Relaxed structures from a DFT study of Ni on Rh's site at the coherent twin boundary on (111) in Rh (Fm-3m)

They can include metastable forms and reference structures, such as a clean host or a free molecule. Learned potentials proposed many of the starting structures, and made any amorphous part.

A guest at one site (NiRh191, net moment 2.1 μB), relaxed in r2SCAN:
192
Lattice="8.0634 -4.6554 0 0 9.3109 0 0 0 35.1183" pbc="T T T"
Rh 4.032 -2.328 -0.002
Rh 6.73 -2.345 -0.002
Ni 0 0 -0.002
Rh 2.668 0 -0.002
Rh 5.376 0 -0.002
Rh 1.334 2.31 -0.002
Rh 4.032 2.328 -0.002
Rh 6.73 2.345 -0.002
Rh 0 4.655 -0.002
Rh 2.688 4.655 -0.002
Rh 5.396 4.655 -0.002
Rh 1.334 7.001 -0.002
Rh 5.379 -3.105 2.187
Rh 1.335 -0.771 2.178
Rh 4.031 -0.778 2.188
Rh 6.722 -0.776 2.188
Rh 0 1.542 2.178
Rh 2.685 1.55 2.187
Rh 5.374 1.554 2.188
Rh 1.341 3.88 2.188
Rh 4.033 3.877 2.188
Rh 6.728 3.885 2.178
Rh 0 6.211 2.187
Rh 2.689 6.209 2.188
Rh 6.721 -3.88 4.384
Rh 2.685 -1.55 4.383
Rh 5.378 -1.552 4.384
Rh 1.343 0.775 4.384
Rh 4.03 0.774 4.384
Rh 6.719 0.778 4.384
Rh 0 3.1 4.383
Rh 2.686 3.103 4.384
Rh 5.378 3.105 4.383
Rh 1.345 5.433 4.384
Rh 4.033 5.43 4.384
Rh 0 7.76 4.384
Rh 4.029 -2.326 6.568
Rh 6.719 -2.328 6.574
Rh 0 0 6.571
Rh 2.688 0.001 6.574
Rh 5.376 0 6.573
Rh 1.345 2.328 6.574
Rh 4.034 2.329 6.568
Rh 6.72 2.327 6.574
Rh 0 4.652 6.568
Rh 2.688 4.655 6.573
Rh 5.375 4.656 6.574
Rh 1.343 6.982 6.574
Rh 5.376 -3.104 8.773
Rh 1.343 -0.776 8.773
Rh 4.031 -0.776 8.773
Rh 6.72 -0.776 8.773
Rh 0 1.551 8.773
Rh 2.688 1.552 8.773
Rh 5.376 1.552 8.773
Rh 1.344 3.879 8.773
Rh 4.032 3.88 8.773
Rh 6.72 3.88 8.773
Rh 0 6.207 8.773
Rh 2.688 6.208 8.773
Rh 4.032 -2.328 10.974
Rh 6.72 -2.328 10.975
Rh 0 0 10.975
Rh 2.688 0 10.975
Rh 5.376 0 10.973
Rh 1.344 2.328 10.975
Rh 4.032 2.328 10.974
Rh 6.719 2.328 10.975
Rh 0 4.655 10.974
Rh 2.688 4.655 10.973
Rh 5.376 4.655 10.975
Rh 1.344 6.983 10.975
Rh 6.719 -3.879 13.163
Rh 2.688 -1.552 13.163
Rh 5.376 -1.552 13.163
Rh 1.344 0.776 13.163
Rh 4.032 0.776 13.163
Rh 6.719 0.776 13.163
Rh 0 3.104 13.163
Rh 2.688 3.104 13.163
Rh 5.376 3.104 13.163
Rh 1.344 5.431 13.163
Rh 4.032 5.431 13.163
Rh 0 7.759 13.163
Rh 5.376 -3.104 15.36
Rh 1.344 -0.776 15.361
Rh 4.032 -0.776 15.36
Rh 6.72 -0.776 15.36
Rh 0 1.552 15.361
Rh 2.688 1.552 15.36
Rh 5.376 1.552 15.36
Rh 1.344 3.88 15.36
Rh 4.032 3.879 15.36
Rh 6.719 3.879 15.361
Rh 0 6.207 15.36
Rh 2.688 6.207 15.36
Rh 4.032 -2.328 17.557
Rh 6.72 -2.328 17.557
Rh 0 0 17.557
Rh 2.688 0 17.557
Rh 5.376 0 17.557
Rh 1.344 2.328 17.557
Rh 4.032 2.328 17.557
Rh 6.72 2.328 17.557
Rh 0 4.655 17.557
Rh 2.688 4.655 17.557
Rh 5.376 4.655 17.557
Rh 1.344 6.983 17.557
Rh 6.719 -3.879 19.753
Rh 2.688 -1.552 19.753
Rh 5.376 -1.552 19.753
Rh 1.344 0.776 19.753
Rh 4.032 0.776 19.753
Rh 6.72 0.776 19.753
Rh 0 3.104 19.753
Rh 2.688 3.104 19.753
Rh 5.376 3.104 19.753
Rh 1.344 5.431 19.753
Rh 4.032 5.431 19.753
Rh 0 7.759 19.753
Rh 5.376 -3.104 21.951
Rh 1.344 -0.776 21.951
Rh 4.032 -0.776 21.951
Rh 6.719 -0.776 21.951
Rh 0 1.552 21.951
Rh 2.688 1.552 21.951
Rh 5.376 1.552 21.951
Rh 1.344 3.88 21.951
Rh 4.032 3.88 21.951
Rh 6.719 3.879 21.951
Rh 0 6.207 21.951
Rh 2.688 6.207 21.951
Rh 4.032 -2.328 24.14
Rh 6.719 -2.328 24.139
Rh 0 0 24.139
Rh 2.688 0 24.139
Rh 5.376 0 24.14
Rh 1.344 2.328 24.139
Rh 4.032 2.328 24.14
Rh 6.72 2.328 24.139
Rh 0 4.656 24.14
Rh 2.688 4.655 24.14
Rh 5.376 4.656 24.139
Rh 1.344 6.983 24.139
Rh 6.72 -3.88 26.341
Rh 2.688 -1.552 26.34
Rh 5.376 -1.552 26.341
Rh 1.343 0.776 26.341
Rh 4.031 0.776 26.341
Rh 6.72 0.776 26.341
Rh 0 3.104 26.34
Rh 2.688 3.103 26.341
Rh 5.376 3.104 26.34
Rh 1.344 5.432 26.341
Rh 4.032 5.431 26.341
Rh 0 7.76 26.341
Rh 4.034 -2.329 28.546
Rh 6.72 -2.327 28.54
Rh 0 0 28.543
Rh 2.688 -0.001 28.54
Rh 5.376 0 28.54
Rh 1.343 2.328 28.54
Rh 4.029 2.326 28.546
Rh 6.719 2.328 28.54
Rh 0 4.658 28.546
Rh 2.688 4.655 28.54
Rh 5.375 4.655 28.54
Rh 1.345 6.983 28.54
Rh 5.378 -3.105 30.731
Rh 1.343 -0.775 30.73
Rh 4.03 -0.774 30.729
Rh 6.719 -0.778 30.729
Rh 0 1.55 30.73
Rh 2.685 1.55 30.731
Rh 5.378 1.552 30.729
Rh 1.345 3.877 30.729
Rh 4.033 3.881 30.729
Rh 6.721 3.88 30.73
Rh 0 6.21 30.731
Rh 2.686 6.208 30.729
Rh 6.728 -3.885 32.936
Rh 5.374 -1.554 32.925
Rh 2.685 -1.55 32.927
Rh 1.335 0.771 32.936
Rh 4.031 0.778 32.925
Rh 6.722 0.776 32.925
Rh 0 3.1 32.927
Rh 2.689 3.102 32.925
Rh 5.379 3.105 32.927
Rh 1.341 5.431 32.925
Rh 4.033 5.433 32.925
Rh 0 7.769 32.936
